Relaxed point defects in Nd2TeS2 (P-3m1)

Each is one defect in a periodic cell, named by the atoms that it adds and removes. Nearby atoms may have rearranged, and its site needn't be the most stable one. Unless it was free, the lattice is the bulk crystal's, which may come from another functional.

P in place of one S atom (Nd20PS19Te10, charge +3), relaxed in r2SCAN+rVV10:
50
Lattice="6.9446 -4.0095 7.7434 9.2595 0 -7.7434 4.6298 8.019 7.7434" pbc="T T T"
S 11.495 -1.58 -2.934
Nd 12.048 0.983 -2.245
Nd 13.868 -2.797 -2.108
Nd 6.788 1.459 -1.84
P 9.768 2.324 -1.513
Te 9.385 0.227 -0.097
Te 11.394 3.749 -0.144
Te 13.833 7.935 -0.052
Te 13.979 -0.082 -0.013
Te 4.534 0.031 0.012
Nd 16.331 -1.412 1.696
Nd 4.615 2.681 2.049
Nd 6.783 -1.382 2.081
Nd 14.009 2.5 2.126
Nd 11.748 -1.279 2.154
Nd 9.194 2.783 2.172
Nd 11.53 6.97 2.22
S 9.281 -2.474 2.681
S 13.631 5.238 2.673
S 2.277 1.279 2.806
S 6.958 1.298 2.761
S 11.56 1.398 2.803
S 9.283 5.467 2.823
S 16.223 0.992 3.042
S 14.164 -2.404 3.099
S 6.851 -1.35 4.892
S 11.538 -1.258 4.94
S 18.474 2.574 4.948
S 4.757 2.72 4.852
S 13.916 2.699 4.915
S 9.251 2.769 4.94
S 6.923 6.778 4.879
S 11.533 6.859 5.008
Nd 9.22 -2.598 5.583
Nd 7.016 1.333 5.62
Nd 13.758 5.337 5.584
Nd 4.673 5.365 5.586
Nd 11.566 1.428 5.672
Nd 9.241 5.433 5.686
Nd 16.132 1.444 5.846
Te 9.306 0.041 7.671
Te 11.543 4.068 7.731
Te 13.811 0.121 7.792
Te 6.884 3.932 7.754
Te 16.207 4.106 7.788
Nd 6.812 6.57 9.744
Nd 9.17 2.57 9.845
Nd 13.859 2.795 9.797
S 11.57 1.368 10.524
S 9.172 5.25 10.53

P in place of one S atom (Nd20PS19Te10, charge +2, atomic moments summing to 0.6 μB), relaxed in r2SCAN+rVV10:
50
Lattice="6.9446 -4.0095 7.7434 9.2595 0 -7.7434 4.6298 8.019 7.7434" pbc="T T T"
S 11.551 -1.431 -2.868
Nd 13.887 -2.734 -2.136
Nd 11.767 1.177 -2.117
Nd 6.764 1.327 -1.907
P 9.969 2.912 -0.751
Te 9.247 0.011 -0.084
Te 13.881 -0.013 -0.053
Te 4.521 -0.009 -0.019
Te 11.971 4.18 0.066
Nd 16.222 -1.378 1.637
Nd 6.865 -1.396 2.035
Nd 4.517 2.639 2.037
Nd 9.112 2.672 2.048
Nd 11.653 -1.311 2.102
Nd 14.005 2.572 2.158
Nd 11.568 6.835 2.172
S 9.271 -2.619 2.722
S 11.56 1.389 2.733
S 9.283 5.357 2.738
S 6.858 1.285 2.761
S 13.812 5.31 2.809
S 2.124 1.359 2.872
S 14.101 -2.48 3.029
S 16.23 1.011 3.013
S 6.983 6.723 4.828
S 6.894 -1.348 4.867
S 11.52 -1.306 4.896
S 18.518 2.625 4.891
S 4.642 2.679 4.85
S 9.208 2.686 4.891
S 13.914 2.687 4.95
S 11.518 6.741 4.964
Nd 4.711 5.356 5.528
Nd 9.217 -2.658 5.585
Nd 6.942 1.332 5.614
Nd 11.539 1.386 5.603
Nd 9.238 5.325 5.64
Nd 13.835 5.352 5.658
Nd 16.202 1.469 5.822
Te 9.255 0.016 7.655
Te 13.717 0.021 7.681
Te 6.924 3.951 7.746
Te 11.538 4.004 7.707
Te 4.602 7.941 7.665
Te 16.25 4.078 7.768
Nd 13.879 2.704 9.743
Nd 9.183 2.583 9.802
Nd 6.867 6.649 9.795
S 11.574 1.321 10.462
S 9.198 5.275 10.51
